Relaxed point defects in Mg4SnGe11Se24 (P2)

Each is one defect in a periodic cell, named by the atoms that it adds and removes. Nearby atoms may have rearranged, and its site needn't be the most stable one. Unless it was free, the lattice is the bulk crystal's, which may come from another functional.

Sn in place of one Se atom (Ge22Mg8Se47Sn3, charge -3, atomic moments summing to 0.7 μB), loosely relaxed in r2SCAN+rVV10:
80
Lattice="12.972 0 -0.8377 1.7329 11.2684 -6.8819 -1.7329 11.2684 6.8819" pbc="T T T"
Se 13.145 12.191 -6.89
Se 9.34 11.85 -5.775
Se 6.171 10.513 -5.523
Se 9.488 7.982 -4.804
Ge 13.842 8.255 -4.391
Se 3.005 13.708 -4.449
Se 2.424 10.274 -4.277
Mg 13.808 12.485 -4.305
Ge 9.936 10.171 -4.059
Ge 11.137 15.805 -4.052
Ge 7.355 13.892 -3.961
Mg 7.386 6.716 -3.891
Ge 4.734 10.176 -3.663
Ge 3.583 15.83 -3.727
Se 12.347 10.197 -3.52
Se 11.685 13.674 -3.35
Se 5.866 4.558 -3.103
Se 5.865 15.888 -3.057
Se 5.235 7.989 -2.988
Se 11.7 6.29 -2.352
Se 11.8 17.472 -2.421
Se 5.408 11.845 -2.082
Se 2.087 16.263 -1.958
Se 8.739 10.28 -1.725
Se 8.67 3.153 -1.416
Se 1.95 4.661 -1.365
Se 8.573 14.435 -1.361
Se 7.929 6.535 -1.263
Se 8.067 17.842 -1.303
Se 2.225 20.21 -1.224
Se 2.169 8.659 -1.105
Se 1.666 12.365 -0.892
Sn 12.794 3.418 -0.815
Ge 9.135 0.998 -0.629
Ge 6.35 8.529 -0.571
Ge 10.344 17.966 -0.596
Ge 6.53 19.86 -0.573
Mg 6.463 4.327 -0.527
Ge 10.207 6.836 -0.527
Ge 9.047 12.355 -0.477
Mg 6.464 15.67 -0.428
Ge 2.71 17.998 -0.445
Ge 3.886 1.019 -0.214
Mg 0.305 10.254 -0.243
Ge 3.953 12.199 -0.195
Ge 2.536 6.566 -0.14
Se 11.373 12.312 -0.022
Se 10.881 20.137 0.047
Mg 0.094 21.405 0.009
Sn 0.11 14.637 0.196
Se 4.968 17.908 0.322
Se 4.889 6.53 0.369
Sn 10.395 9.422 0.409
Se 4.436 14.357 0.533
Se 4.408 3.142 0.64
Se 10.839 5.033 1.006
Se 11 16.38 1.095
Se 1.163 17.575 1.205
Se 4.426 10.484 1.352
Se 7.617 12.08 1.403
Se 1.203 6.443 1.82
Se 7.78 8.121 1.995
Se 7.117 4.627 2.141
Se 7.16 15.849 2.18
Se 0.374 9.995 2.284
Se 1.257 13.792 2.586
Mg 5.642 6.837 2.944
Ge 8.209 10.259 2.853
Ge 9.439 15.897 2.855
Ge 5.629 13.87 3.135
Ge 2.843 10.428 3.28
Mg -0.777 12.414 3.381
Ge 1.667 16.115 3.367
Se 10.519 10.372 3.512
Se 10.073 13.754 3.523
Ge -0.89 8.299 3.639
Se 3.692 8.212 3.952
Se 6.734 10.565 4.666
Se 3.839 11.962 5.075
Se -0.142 12.269 6.023

Ge in place of one Mg atom (Ge23Mg7Se48Sn2, charge +2), relaxed in r2SCAN+rVV10:
80
Lattice="12.972 0 -0.8377 1.7329 11.2684 -6.8819 -1.7329 11.2684 6.8819" pbc="T T T"
Se 13.15 12.224 -6.885
Se 9.383 11.89 -5.741
Se 6.166 10.575 -5.413
Se 9.467 8.051 -4.828
Ge 13.816 8.301 -4.366
Se 3.022 13.703 -4.351
Se 2.379 10.308 -4.258
Mg 13.835 12.511 -4.284
Ge 9.98 10.21 -4.131
Ge 11.131 15.887 -4.031
Ge 7.349 13.933 -3.89
Mg 7.307 6.911 -3.849
Ge 3.591 15.854 -3.69
Ge 4.672 10.235 -3.587
Se 12.304 10.289 -3.435
Se 11.704 13.735 -3.359
Se 5.855 4.674 -3.03
Se 5.869 15.934 -3.033
Se 5.145 8.078 -2.841
Se 11.778 6.268 -2.424
Se 11.776 17.525 -2.361
Se 8.496 10.56 -2.301
Se 5.317 11.906 -1.984
Se 2.045 5.092 -1.913
Se 2.044 16.337 -1.935
Se 8.615 3.152 -1.394
Se 8.644 14.409 -1.386
Se 8.006 6.614 -1.248
Se 8.007 17.858 -1.245
Se 2.132 20.121 -0.999
Se 2.074 8.883 -0.908
Ge 12.971 10.075 -0.842
Se 1.528 12.195 -0.771
Sn 12.97 14.542 -0.837
Ge 9.149 0.987 -0.685
Ge 9.12 12.235 -0.703
Ge 10.296 6.675 -0.612
Ge 10.271 17.954 -0.546
Mg 6.487 4.35 -0.421
Ge 6.491 8.6 -0.418
Mg 6.488 15.597 -0.419
Ge 6.491 19.842 -0.417
Ge 2.707 17.96 -0.293
Ge 3.829 0.987 -0.154
Ge 2.683 6.679 -0.226
Ge 3.854 12.235 -0.137
Se 11.447 12.194 -0.066
Sn 0.002 3.188 -0.002
Mg 0 21.356 -0.001
Se 10.905 8.879 0.068
Se 10.847 20.115 0.16
Se 4.972 6.618 0.41
Se 4.971 17.861 0.409
Se 4.331 14.41 0.547
Se 4.36 3.154 0.553
Se 10.929 5.086 1.074
Se 7.66 11.909 1.145
Se 10.933 16.329 1.096
Se 4.481 10.558 1.458
Se 1.198 17.525 1.519
Se 1.196 6.274 1.582
Se 7.833 8.078 2.003
Se 7.12 4.671 2.188
Se 7.108 15.929 2.193
Se 1.268 13.74 2.522
Se 0.675 10.288 2.593
Ge 8.309 10.236 2.744
Ge 9.385 15.845 2.85
Mg 5.671 6.911 3.013
Ge 5.623 13.932 3.053
Ge 1.842 15.892 3.193
Ge 3 10.209 3.289
Se 10.6 10.305 3.42
Ge -0.826 8.302 3.533
Mg -0.856 12.506 3.451
Se 9.953 13.696 3.514
Se 3.512 8.052 3.992
Se 6.815 10.576 4.571
Se 3.594 11.89 4.901
Se -0.173 12.222 6.05

Ge in place of one Mg atom (Ge23Mg7Se48Sn2, charge -2), relaxed in r2SCAN+rVV10:
80
Lattice="12.972 0 -0.8377 1.7329 11.2684 -6.8819 -1.7329 11.2684 6.8819" pbc="T T T"
Se 13.184 12.241 -6.884
Se 9.383 11.87 -5.801
Se 6.177 10.534 -5.457
Se 9.456 8.079 -4.842
Se 2.418 10.372 -4.337
Se 2.926 14.015 -4.302
Ge 10.031 10.246 -4.161
Ge 11.178 15.879 -4.033
Mg 7.338 6.831 -3.858
Ge 7.506 13.908 -3.792
Ge 4.697 10.183 -3.622
Ge 0.889 8.423 -3.501
Se 12.315 10.354 -3.487
Ge 3.42 16.333 -3.545
Mg 0.959 12.591 -3.432
Se 11.737 13.73 -3.36
Se 5.853 4.602 -3.059
Se 5.904 15.772 -3.057
Se 5.256 8.058 -2.868
Se 11.746 6.268 -2.421
Se 11.744 17.568 -2.386
Se 8.54 10.62 -2.34
Se 5.297 11.891 -2.05
Se 2.075 5.058 -1.877
Se 8.664 3.173 -1.364
Se 8.675 14.417 -1.366
Se 2.014 15.987 -1.415
Se 8.009 6.589 -1.223
Se 2.251 9.037 -1.127
Se 7.986 17.856 -1.126
Se 2.048 20.016 -0.999
Se 1.545 12.304 -0.798
Sn 12.873 14.709 -0.821
Ge 9.196 1.001 -0.7
Ge 9.203 12.248 -0.683
Ge 10.299 6.739 -0.58
Mg 6.488 4.303 -0.458
Mg 6.491 15.603 -0.488
Ge 10.285 17.974 -0.527
Ge 2.637 6.861 -0.402
Ge 6.495 8.552 -0.29
Ge 6.377 19.796 -0.334
Ge 3.84 0.961 -0.188
Ge 3.826 12.17 -0.187
Ge 2.526 17.896 -0.16
Mg 0.074 10.085 -0.055
Mg 0.022 21.387 -0.053
Se 10.844 8.93 0.038
Se 11.456 12.21 -0.024
Se 10.862 20.142 0.101
Sn 0.02 3.341 0.154
Se 4.9 6.574 0.354
Se 4.881 17.813 0.432
Se 4.428 3.08 0.566
Se 4.486 14.286 0.588
Se 11.002 5.18 1.13
Se 7.613 11.855 1.061
Se 10.909 16.307 1.086
Se 0.973 6.413 1.151
Se 4.461 10.515 1.487
Se 1.149 17.699 1.762
Se 7.843 8.084 2.02
Se 7.197 4.616 2.135
Se 7.081 15.887 2.158
Ge 12.075 8.374 2.434
Se 1.27 13.787 2.455
Se 0.663 10.346 2.574
Ge 8.324 10.247 2.692
Ge 9.359 15.853 2.853
Ge 5.661 13.856 2.963
Ge 5.477 6.735 3.103
Ge 1.815 15.907 3.218
Ge 2.927 10.126 3.292
Se 10.605 10.337 3.383
Mg -0.864 12.573 3.43
Se 9.923 13.694 3.469
Se 3.253 7.935 4.034
Se 6.849 10.596 4.545
Se 3.592 11.812 4.874
Se -0.172 12.289 6.063

Ge in place of one Mg atom (Ge23Mg7Se48Sn2, charge -4), relaxed in r2SCAN+rVV10:
80
Lattice="12.972 0 -0.8377 1.7329 11.2684 -6.8819 -1.7329 11.2684 6.8819" pbc="T T T"
Se 13.134 12.347 -6.92
Se 6.112 10.637 -5.359
Se 9.26 12.308 -5.031
Se 9.471 8.165 -4.862
Mg 13.815 12.563 -4.376
Se 3.072 13.72 -4.274
Se 2.346 10.276 -4.211
Ge 13.719 8.364 -4.054
Ge 11.195 16.021 -4.101
Mg 7.448 6.744 -3.957
Ge 9.822 10.286 -3.967
Ge 7.105 13.312 -3.793
Ge 3.65 15.878 -3.678
Ge 4.621 10.156 -3.554
Se 12.204 10.399 -3.44
Se 11.886 13.975 -3.229
Se 5.835 4.653 -2.995
Se 5.256 7.985 -2.984
Se 5.887 15.88 -3.012
Se 11.809 17.845 -2.654
Se 11.96 6.44 -2.142
Se 2.004 16.545 -2.063
Se 1.97 5.15 -2.003
Se 8.513 10.328 -1.996
Se 5.339 11.722 -1.874
Se 8.376 14.145 -1.557
Se 8.49 2.884 -1.382
Se 8.089 6.569 -1.326
Se 8.094 17.748 -1.166
Sn 12.921 3.251 -0.95
Se 2.144 8.902 -0.906
Se 1.501 12.181 -0.886
Se 2.077 20.216 -0.854
Mg 12.924 10.15 -0.834
Mg 12.859 21.465 -0.761
Ge 10.469 17.889 -0.695
Ge 6.557 19.823 -0.697
Ge 9.141 12.169 -0.577
Ge 10.368 6.876 -0.537
Ge 6.516 8.486 -0.526
Ge 8.914 0.599 -0.448
Mg 6.583 4.297 -0.388
Mg 6.446 15.539 -0.353
Ge 2.675 6.702 -0.297
Ge 2.716 18.04 -0.312
Ge 3.8 1.006 -0.178
Ge 3.731 12.262 -0.168
Se 11.435 12.348 -0.056
Sn 0.348 14.792 -0.071
Se 10.851 20.02 0.174
Se 4.966 6.518 0.31
Se 10.858 9.004 0.283
Se 10.968 15.856 0.344
Se 4.992 17.891 0.326
Se 4.21 14.446 0.413
Se 4.4 3.129 0.557
Se 10.903 5.071 0.943
Se 7.68 11.876 1.247
Se 4.414 10.645 1.496
Se 1.264 17.543 1.532
Se 1.252 6.254 1.554
Se 7.95 7.933 1.766
Se 7.17 4.548 2.242
Se 7.076 15.768 2.212
Se 0.669 10.397 2.629
Mg 12.002 12.591 2.566
Se 1.295 13.695 2.588
Ge 9.576 16.281 2.558
Ge 8.268 10.05 2.673
Ge 5.758 6.75 2.992
Ge 5.612 13.884 3.169
Ge 1.841 15.864 3.201
Ge 2.939 10.229 3.329
Se 10.057 14.015 3.44
Ge -0.845 8.46 3.535
Se 10.529 10.358 3.483
Se 3.37 8.038 3.985
Se 6.671 10.366 4.306
Se 3.676 11.785 5.011
Se -0.19 12.246 6.03

Ge in place of one Se atom (Ge23Mg8Se47Sn2, charge +2), loosely relaxed in r2SCAN+rVV10:
80
Lattice="12.972 0 -0.8377 1.7329 11.2684 -6.8819 -1.7329 11.2684 6.8819" pbc="T T T"
Se 13.232 12.29 -6.887
Se 9.422 11.64 -5.948
Se 6.173 10.754 -5.345
Se 9.516 7.991 -4.781
Se 2.411 10.324 -4.275
Mg 13.825 12.477 -4.274
Se 3.228 13.807 -4.268
Ge 10.173 10.132 -4.237
Ge 5.957 13.539 -4.058
Ge 10.685 16.264 -4.129
Mg 7.37 6.823 -3.859
Ge 9.067 13.582 -3.746
Ge 3.623 16.071 -3.679
Ge 4.654 10.15 -3.556
Se 11.575 13.918 -3.485
Ge 0.906 8.346 -3.443
Se 12.373 10.316 -3.418
Se 5.864 4.634 -3.096
Se 5.931 16.027 -3.139
Se 5.235 7.995 -2.912
Se 8.656 11.212 -2.64
Se 11.798 6.271 -2.36
Se 11.869 17.555 -2.328
Se 2.088 5.1 -1.931
Se 2.093 16.356 -1.896
Se 5.357 11.63 -1.792
Se 8.626 3.198 -1.322
Se 8.726 14.514 -1.272
Se 8.059 17.906 -1.28
Se 8.041 6.543 -1.242
Se 2.208 8.871 -0.968
Se 2.137 20.16 -0.978
Sn 12.939 3.318 -0.945
Se 1.505 12.27 -0.843
Sn 12.867 14.596 -0.802
Mg 12.958 21.309 -0.839
Ge 9.257 1.033 -0.75
Ge 10.356 18.058 -0.593
Mg 6.434 4.357 -0.545
Ge 10.322 6.69 -0.511
Ge 6.523 8.51 -0.473
Ge 9.245 12.357 -0.517
Mg 6.471 15.691 -0.52
Ge 6.528 19.833 -0.388
Ge 3.771 0.988 -0.273
Ge 2.75 6.717 -0.275
Ge 2.714 18.019 -0.285
Ge 3.754 12.262 -0.133
Mg 0.055 10.016 0.035
Se 11.501 12.25 0.022
Se 10.803 8.902 0.067
Se 10.825 20.199 0.187
Se 4.321 3.186 0.431
Se 4.99 17.867 0.401
Se 5.057 6.559 0.454
Se 4.409 14.413 0.518
Se 7.624 11.751 1.077
Se 10.976 16.445 1.115
Se 10.871 5.148 1.186
Se 1.202 6.352 1.514
Se 4.42 10.626 1.504
Se 1.206 17.577 1.516
Se 7.787 7.99 2.045
Se 7.151 15.916 2.129
Se 1.273 13.765 2.473
Ge 12.073 8.353 2.612
Se 0.648 10.335 2.627
Ge 8.339 10.161 2.743
Ge 9.417 15.932 2.847
Ge 5.65 13.913 2.93
Mg 5.561 7.134 3.049
Ge 1.844 15.911 3.14
Ge 2.914 10.246 3.299
Se 10.59 10.328 3.432
Mg -0.839 12.545 3.455
Se 9.965 13.765 3.527
Se 3.432 8.108 4.058
Se 6.836 10.648 4.519
Se 3.616 11.877 4.903
Se -0.229 12.253 6.048

Ge in place of one Se atom (Ge23Mg8Se47Sn2, charge -2), loosely relaxed in r2SCAN+rVV10:
80
Lattice="12.972 0 -0.8377 1.7329 11.2684 -6.8819 -1.7329 11.2684 6.8819" pbc="T T T"
Se 13.175 12.279 -6.897
Se 9.387 11.846 -5.788
Se 6.168 10.541 -5.425
Se 9.454 8.042 -4.889
Ge 13.811 8.344 -4.305
Se 2.399 10.317 -4.255
Se 2.944 13.874 -4.251
Ge 10.018 10.184 -4.165
Ge 11.263 15.928 -4.082
Mg 7.344 6.826 -3.938
Ge 7.475 13.916 -3.849
Ge 4.69 10.255 -3.58
Se 12.292 10.306 -3.44
Mg 0.894 12.527 -3.437
Se 11.704 13.719 -3.4
Ge 3.451 16.117 -3.373
Se 5.958 15.809 -3.126
Se 5.843 4.656 -3.038
Se 5.331 8.125 -2.81
Ge 12.049 17.903 -2.761
Se 11.763 6.328 -2.492
Se 8.523 10.547 -2.335
Se 5.304 11.917 -1.98
Se 2.086 5.023 -1.805
Se 8.537 3.076 -1.478
Se 1.215 16.488 -1.54
Se 8.66 14.351 -1.355
Se 8.041 6.548 -1.288
Se 8.076 17.847 -1.227
Se 2.203 8.911 -1.024
Se 2.073 20.157 -0.944
Se 1.493 12.252 -0.807
Sn 12.748 14.436 -0.785
Mg 12.934 21.409 -0.818
Ge 9.181 0.958 -0.698
Ge 9.142 12.18 -0.672
Ge 10.484 17.945 -0.693
Ge 10.344 6.641 -0.614
Mg 6.491 15.626 -0.55
Ge 6.545 8.511 -0.461
Ge 6.455 19.76 -0.515
Mg 6.484 4.344 -0.418
Ge 3.851 0.96 -0.171
Ge 2.68 6.769 -0.249
Ge 3.771 12.283 -0.176
Ge 2.434 18.008 -0.133
Mg 0.045 9.987 0.01
Se 11.389 12.068 0.044
Se 10.85 8.789 0.137
Sn 0.157 3.332 0.173
Se 10.869 20.111 0.17
Se 4.824 17.808 0.315
Se 4.987 6.596 0.407
Se 4.312 14.469 0.433
Se 4.404 3.093 0.557
Se 10.88 4.816 0.807
Se 10.937 16.281 1.037
Se 7.623 11.773 1.122
Se 1.146 6.284 1.439
Se 4.454 10.624 1.447
Se 1.226 17.803 1.903
Se 7.218 4.605 2.148
Se 7.103 15.889 2.122
Se 7.895 7.936 2.216
Se 1.299 13.772 2.517
Ge 12.075 8.34 2.621
Se 0.69 10.36 2.617
Ge 8.338 10.163 2.758
Ge 9.408 15.87 2.813
Ge 5.586 13.926 2.983
Mg 5.667 6.715 3.059
Ge 2.97 10.196 3.266
Ge 1.799 15.912 3.255
Se 10.618 10.355 3.424
Mg -0.851 12.578 3.476
Se 9.954 13.742 3.531
Se 3.492 8.014 3.912
Se 6.836 10.541 4.573
Se 3.633 11.815 4.913
Se -0.156 12.265 6.078

Ge in place of one Se atom (Ge23Mg8Se47Sn2, charge -3, atomic moments summing to 0.7 μB), loosely relaxed in r2SCAN+rVV10:
80
Lattice="12.972 0 -0.8377 1.7329 11.2684 -6.8819 -1.7329 11.2684 6.8819" pbc="T T T"
Se 13.176 12.255 -6.887
Se 9.387 11.839 -5.799
Se 6.157 10.518 -5.461
Se 9.525 8.062 -4.836
Se 2.406 10.326 -4.249
Se 2.928 13.886 -4.232
Ge 10.059 10.222 -4.143
Ge 11.192 15.884 -4.097
Mg 7.379 6.831 -3.953
Ge 7.431 13.941 -3.835
Ge 4.703 10.262 -3.589
Ge 0.89 8.301 -3.509
Se 12.329 10.302 -3.436
Mg 0.869 12.541 -3.42
Se 11.62 13.663 -3.425
Ge 3.411 16.133 -3.33
Se 5.815 4.683 -3.063
Se 5.942 15.85 -3.103
Se 5.343 8.131 -2.834
Ge 12.007 17.848 -2.814
Se 11.776 6.292 -2.459
Se 8.515 10.593 -2.353
Se 5.304 11.934 -1.983
Se 2.103 4.98 -1.746
Se 1.012 16.384 -1.677
Se 8.526 3.079 -1.48
Se 8.027 6.553 -1.298
Se 8.656 14.386 -1.33
Se 8.184 17.861 -1.246
Se 2.202 8.892 -1.023
Se 2.033 20.01 -0.962
Se 1.481 12.267 -0.799
Sn 12.673 14.445 -0.822
Ge 9.181 0.964 -0.705
Ge 9.133 12.206 -0.671
Ge 10.563 17.912 -0.69
Ge 10.331 6.644 -0.61
Mg 6.445 4.355 -0.452
Ge 6.547 8.53 -0.472
Mg 6.511 15.749 -0.52
Ge 6.641 19.778 -0.405
Ge 3.847 0.959 -0.173
Ge 2.661 6.758 -0.222
Ge 3.762 12.341 -0.186
Ge 2.484 17.775 -0.2
Mg 0.049 9.974 0.017
Mg 0.015 21.371 0.017
Se 10.835 8.793 0.105
Se 11.373 12.04 0.051
Sn 0.111 3.31 0.187
Se 10.912 20.092 0.163
Se 5.038 17.921 0.339
Se 4.976 6.616 0.404
Se 4.318 14.531 0.417
Se 4.395 3.088 0.581
Se 10.859 4.82 0.822
Se 7.622 11.801 1.129
Se 10.966 16.274 1.087
Se 4.443 10.677 1.434
Se 1.129 6.294 1.475
Se 1.187 17.817 1.882
Se 7.162 4.599 2.107
Se 7.857 7.968 2.16
Se 7.136 15.88 2.157
Se 1.267 13.819 2.482
Se 0.692 10.337 2.63
Ge 12.076 8.293 2.702
Ge 8.339 10.174 2.75
Ge 9.427 15.834 2.85
Ge 5.555 13.953 2.964
Mg 5.662 6.741 3.056
Ge 1.744 15.962 3.242
Ge 2.978 10.214 3.264
Se 10.618 10.329 3.434
Mg -0.819 12.543 3.474
Se 9.978 13.698 3.544
Se 3.542 8.067 3.95
Se 6.844 10.541 4.571
Se 3.613 11.872 4.891
Se -0.16 12.25 6.084

Se in place of one Mg atom (Ge22Mg7Se49Sn2, charge +2), relaxed in r2SCAN+rVV10:
80
Lattice="12.972 0 -0.8377 1.7329 11.2684 -6.8819 -1.7329 11.2684 6.8819" pbc="T T T"
Se 13.144 12.24 -6.877
Se 9.37 11.892 -5.741
Se 6.153 10.569 -5.426
Se 9.452 8.043 -4.823
Ge 13.846 8.282 -4.418
Se 3.032 13.702 -4.353
Se 2.385 10.321 -4.267
Ge 9.962 10.205 -4.135
Ge 11.133 15.881 -4.028
Ge 7.344 13.933 -3.872
Mg 7.287 6.904 -3.85
Ge 3.592 15.853 -3.693
Ge 4.676 10.24 -3.587
Se 12.304 10.267 -3.498
Mg 0.868 12.533 -3.452
Se 11.705 13.729 -3.358
Se 5.853 4.67 -3.035
Se 5.867 15.939 -3.032
Se 5.137 8.082 -2.838
Se 11.785 6.266 -2.426
Se 11.775 17.533 -2.364
Se 8.508 10.576 -2.29
Se 5.341 11.906 -1.987
Se 2.047 5.074 -1.915
Se 2.035 16.339 -1.943
Se 8.611 3.155 -1.394
Se 8.644 14.428 -1.381
Se 8 6.608 -1.248
Se 8.01 17.854 -1.241
Se 2.138 8.849 -0.954
Se 2.132 20.119 -1.001
Se 12.972 10.028 -0.843
Se 1.561 12.223 -0.813
Ge 9.142 0.995 -0.678
Ge 9.113 12.259 -0.684
Ge 10.292 6.647 -0.622
Ge 10.274 17.947 -0.544
Mg 6.488 4.348 -0.419
Ge 6.49 8.61 -0.416
Mg 6.486 15.587 -0.419
Ge 6.491 19.836 -0.417
Ge 2.703 17.952 -0.294
Ge 3.836 0.995 -0.159
Ge 2.686 6.65 -0.218
Ge 3.862 12.254 -0.154
Sn 0.003 3.195 -0.002
Se 11.416 12.226 -0.024
Sn 0.004 14.554 -0.001
Mg 0.001 21.389 -0.003
Se 10.839 8.848 0.11
Se 10.846 20.115 0.16
Se 4.976 6.61 0.412
Se 4.967 17.857 0.405
Se 4.331 14.425 0.542
Se 4.365 3.156 0.556
Se 10.93 5.073 1.077
Se 7.633 11.906 1.147
Se 10.942 16.335 1.105
Se 4.469 10.571 1.451
Se 1.2 17.538 1.525
Se 1.192 6.272 1.586
Se 7.841 8.082 2.002
Se 7.122 4.668 2.195
Se 7.109 15.934 2.192
Se 1.271 13.732 2.521
Ge 8.303 10.243 2.747
Se 0.673 10.269 2.655
Ge 9.383 15.847 2.852
Mg 5.69 6.904 3.013
Ge 5.629 13.932 3.036
Ge 1.842 15.884 3.189
Ge 3.013 10.204 3.296
Se 10.594 10.321 3.424
Mg -0.86 12.532 3.451
Se 9.943 13.696 3.514
Ge -0.86 8.285 3.577
Se 3.526 8.045 3.989
Se 6.826 10.571 4.586
Se 3.608 11.892 4.903
Se -0.165 12.238 6.04

Se in place of one Mg atom (Ge22Mg7Se49Sn2, charge -2), loosely relaxed in r2SCAN+rVV10:
80
Lattice="12.972 0 -0.8377 1.7329 11.2684 -6.8819 -1.7329 11.2684 6.8819" pbc="T T T"
Se 13.156 12.255 -6.867
Se 9.349 11.897 -5.828
Se 6.161 10.617 -5.414
Se 9.465 8.097 -4.848
Ge 13.792 8.421 -4.304
Se 2.401 10.342 -4.287
Se 3.016 13.722 -4.34
Ge 10.065 10.267 -4.206
Ge 11.186 15.885 -4.025
Mg 7.357 6.848 -3.904
Ge 3.628 15.941 -3.804
Ge 7.439 13.954 -3.749
Ge 4.687 10.25 -3.579
Se 12.296 10.372 -3.475
Mg 0.9 12.518 -3.385
Se 11.684 13.713 -3.38
Se 5.797 4.676 -3.035
Se 5.915 15.907 -2.987
Se 5.254 8.081 -2.918
Se 8.54 10.697 -2.397
Se 11.787 17.572 -2.403
Se 11.795 6.46 -2.346
Se 2.02 5.059 -1.889
Se 5.336 11.86 -1.917
Se 2.098 16.27 -1.929
Se 8.61 3.18 -1.425
Se 8.633 14.456 -1.368
Se 7.967 6.551 -1.275
Se 8.038 17.895 -1.22
Se 2.351 8.888 -1.074
Se 2.122 20.117 -0.954
Se 12.92 8.63 -0.811
Se 1.524 12.137 -0.793
Mg 12.967 21.385 -0.837
Ge 9.162 1.039 -0.706
Ge 9.223 12.283 -0.694
Ge 10.225 6.701 -0.529
Ge 10.331 17.927 -0.531
Mg 6.479 4.324 -0.424
Ge 6.475 8.545 -0.427
Mg 6.495 15.68 -0.418
Ge 6.499 19.88 -0.426
Ge 2.72 6.741 -0.31
Ge 2.656 17.925 -0.31
Ge 3.764 12.295 -0.154
Ge 3.822 1.045 -0.133
Sn 0.016 3.171 -0.01
Se 11.46 12.129 -0.047
Sn 0.005 14.368 0.002
Se 10.867 20.105 0.127
Se 10.595 8.843 0.255
Se 4.982 6.568 0.431
Se 4.948 17.903 0.376
Se 4.342 14.468 0.516
Se 4.347 3.194 0.577
Se 10.936 5.018 1.035
Se 7.663 11.857 1.08
Se 10.866 16.249 1.076
Se 1.162 6.459 1.514
Se 4.451 10.71 1.549
Se 1.187 17.582 1.552
Se 7.723 8.076 2.07
Se 7.17 4.664 2.19
Se 7.06 15.9 2.151
Mg 12.077 12.508 2.538
Se 0.703 10.367 2.634
Se 1.293 13.719 2.56
Ge 8.296 10.24 2.739
Ge 5.522 13.956 2.917
Ge 9.349 15.94 2.961
Mg 5.621 6.843 3.057
Ge 1.781 15.899 3.182
Ge 2.935 10.283 3.364
Se 10.583 10.341 3.45
Ge -0.758 8.421 3.528
Se 9.966 13.723 3.5
Se 3.524 8.109 4.007
Se 6.822 10.613 4.571
Se 3.649 11.9 5
Se -0.17 12.243 6.023

Se in place of one Mg atom (Ge22Mg7Se49Sn2, charge -4), relaxed in r2SCAN+rVV10:
80
Lattice="12.972 0 -0.8377 1.7329 11.2684 -6.8819 -1.7329 11.2684 6.8819" pbc="T T T"
Se 13.171 12.208 -6.841
Se 9.418 11.97 -5.754
Se 6.151 10.591 -5.467
Se 9.536 8.151 -4.733
Se 3.133 13.524 -4.452
Se 2.402 10.203 -4.208
Ge 10.019 10.375 -4.103
Ge 11.102 15.851 -4.064
Mg 7.346 6.871 -3.991
Ge 7.356 14.039 -3.812
Ge 3.598 15.697 -3.739
Ge 4.704 10.317 -3.583
Ge 0.944 8.064 -3.461
Se 12.292 10.331 -3.487
Mg 0.893 12.435 -3.486
Se 11.681 13.682 -3.423
Se 5.841 16.012 -3.055
Se 5.764 4.728 -3.025
Se 5.349 8.182 -2.885
Se 11.774 6.251 -2.415
Se 11.81 17.443 -2.351
Se 8.458 10.666 -2.315
Se 1.858 16.273 -2.313
Se 5.305 11.956 -1.915
Se 2.04 4.822 -1.696
Se 8.536 3.12 -1.396
Se 7.989 6.594 -1.362
Se 8.59 14.473 -1.3
Se 8.106 17.809 -1.156
Se 2.126 8.734 -1.012
Sn 12.981 14.506 -1.021
Ge 9.142 0.81 -0.861
Mg 12.969 10.045 -0.918
Se 1.501 12.23 -0.895
Se 2.011 19.899 -0.912
Sn 12.934 3.102 -0.771
Ge 9.119 12.292 -0.668
Ge 10.261 6.729 -0.623
Ge 6.5 8.531 -0.468
Ge 10.333 17.882 -0.498
Mg 6.509 4.414 -0.4
Mg 6.425 15.774 -0.439
Ge 2.714 6.612 -0.253
Ge 3.845 1.041 -0.166
Ge 6.762 19.801 -0.221
Ge 3.74 12.433 -0.144
Ge 2.556 17.577 -0.126
Se 10.865 8.867 0.007
Se 11.406 12.259 -0.045
Mg 0.058 21.37 0.041
Se 10.934 20.039 0.152
Se 5.051 18.012 0.343
Se 4.983 6.553 0.352
Se 4.251 14.62 0.465
Se 4.407 3.176 0.577
Se 10.877 5.077 1.024
Se 7.643 11.849 1.155
Se 10.972 16.266 1.179
Se 4.35 10.704 1.392
Se 1.266 6.176 1.569
Se 8.085 7.941 1.85
Se 1.074 17.868 2.032
Se 7.106 4.748 2.225
Se 7.114 15.902 2.193
Mg 12.101 12.504 2.547
Se 1.242 13.803 2.487
Ge 8.351 10.088 2.644
Se 0.598 10.324 2.586
Se 5.617 8.242 2.933
Ge 9.381 15.816 2.893
Ge 5.563 14.003 3.155
Ge 2.874 10.376 3.258
Ge 1.677 15.956 3.274
Se 10.574 10.327 3.477
Se 9.936 13.651 3.534
Ge -0.817 8.298 3.681
Se 3.367 8.254 4.043
Se 6.691 10.151 4.382
Se 3.609 12.003 4.882
Se -0.146 12.217 5.987
